Relaxed structures: Al0.125Ga0.875Sb/In0.4375Al0.5625As on AlAs0.5Sb0.5(001)

Each layer is strained to the substrate's lattice, and an alloy is one quasirandom cell.

Bulk Al0.125Ga0.875Sb, strained in its (001) plane (2 Al, 14 Ga and 16 Sb atoms), relaxed in r2SCAN+rVV10:
32
Lattice="8.3651 0 0 0 8.3651 0 0 0 12.5903" pbc="T T T"
Ga 0.004 4.187 0.777
Ga 4.179 4.187 0.782
Al 0.002 8.362 0.783
Ga 4.177 8.362 0.786
Sb 6.275 4.189 2.347
Sb 2.097 0.001 2.374
Sb 2.091 4.182 2.361
Sb 6.265 8.358 2.361
Ga 2.094 2.095 3.944
Al 6.27 2.094 3.938
Ga 2.095 6.27 3.939
Ga 6.271 6.269 3.935
Sb 0.007 2.091 5.521
Sb 4.176 2.094 5.525
Sb 0 6.273 5.508
Sb 4.183 6.271 5.512
Ga 0.004 4.186 7.087
Ga 4.179 4.186 7.087
Ga 0.004 8.361 7.087
Ga 4.179 8.361 7.088
Sb 6.274 0 8.655
Sb 2.094 4.185 8.657
Sb 6.272 4.183 8.651
Sb 2.092 8.363 8.66
Ga 2.095 2.094 10.226
Ga 6.271 2.094 10.225
Ga 2.095 6.271 10.225
Ga 6.271 6.271 10.224
Sb 0 2.098 11.792
Sb 4.183 2.091 11.804
Sb 0.003 6.268 11.787
Sb 4.18 6.274 11.799

A superlattice of the two layers (18 Al, 24 As, 20 Ga, 10 In and 24 Sb atoms), relaxed in r2SCAN:
96
Lattice="8.3651 0 0 0 8.3651 0 0 0 36.2063" pbc="T T T"
Al 8.353 8.351 0.741
Ga 4.197 4.204 0.816
Ga 8.353 4.206 0.756
Ga 4.197 8.344 0.822
Sb 2.078 4.182 2.35
Sb 2.077 0.002 2.353
Sb 6.29 4.208 2.374
Sb 6.292 8.341 2.377
Ga 2.087 2.093 3.932
Al 6.281 2.092 3.934
Ga 2.086 6.274 3.927
Ga 6.281 6.274 3.965
Sb 0.009 2.091 5.523
Sb 4.176 2.094 5.513
Sb 0.011 6.275 5.523
Sb 4.173 6.274 5.511
Ga 0.009 -0.001 7.094
Ga 4.176 0 7.089
Ga 0.008 4.184 7.092
Ga 4.176 4.185 7.086
Sb 2.091 0 8.67
Sb 6.276 0.001 8.66
Sb 2.093 4.184 8.664
Sb 6.273 4.183 8.654
Ga 2.09 2.096 10.234
Ga 6.276 2.096 10.232
Ga 2.091 6.271 10.235
Ga 6.276 6.271 10.233
Sb 0.002 2.1 11.813
Sb 4.181 2.092 11.797
Sb 0.003 6.269 11.815
Sb 4.181 6.274 11.8
Al 0.004 0.002 13.405
Ga 4.174 0.002 13.367
Ga 0.009 4.184 13.405
Ga 4.178 4.182 13.366
Sb 6.251 4.175 14.95
Sb 2.12 0.003 14.98
Sb 6.243 0.007 14.954
Sb 2.119 4.18 14.975
Ga 6.224 6.274 16.507
Ga 2.147 2.091 16.565
Al 6.222 2.09 16.561
Ga 2.147 6.274 16.552
Sb 0.007 2.087 18.047
Sb 8.349 6.276 17.999
Sb 4.18 2.081 18.234
Sb 4.207 6.281 18.181
Al 4.196 4.201 19.799
In 8.338 4.203 19.81
Al 4.198 8.343 19.84
In 8.341 8.342 19.82
As 2.196 4.279 21.219
As 6.176 0.001 21.338
As 6.155 4.18 21.299
As 2.181 8.267 21.259
In 2.141 2.107 22.705
Al 6.223 2.109 22.681
Al 2.137 6.254 22.672
Al 6.225 6.255 22.668
As 8.36 6.172 23.953
As 8.249 2.189 24.073
As 4.185 6.27 24.089
As 4.303 2.09 24.213
Al 4.21 4.214 25.491
Al 8.326 4.217 25.475
Al 4.215 8.329 25.492
In 8.323 8.328 25.485
As 2.095 4.184 26.773
As 2.197 0 26.865
As 6.258 4.294 26.889
As 6.156 8.256 26.983
In 2.155 2.117 28.4
In 6.218 2.115 28.398
In 2.152 6.25 28.399
Al 6.223 6.252 28.397
As 8.26 6.269 29.745
As 0.003 2.093 29.866
As 4.302 6.252 29.958
As 4.189 2.104 30.077
Al 4.218 4.213 31.387
In 8.323 4.221 31.365
Al 4.219 8.328 31.363
In 8.325 8.323 31.356
As 2.185 4.302 32.764
As 2.189 8.244 32.754
As 6.172 4.186 32.897
As 6.171 8.361 32.886
In 2.127 2.09 34.188
Al 6.239 2.091 34.235
Al 2.127 6.274 34.22
Al 6.241 6.274 34.24
As 0.006 6.279 35.549
As 8.277 2.093 35.627
As 4.179 6.276 35.628
As 4.27 2.09 35.707
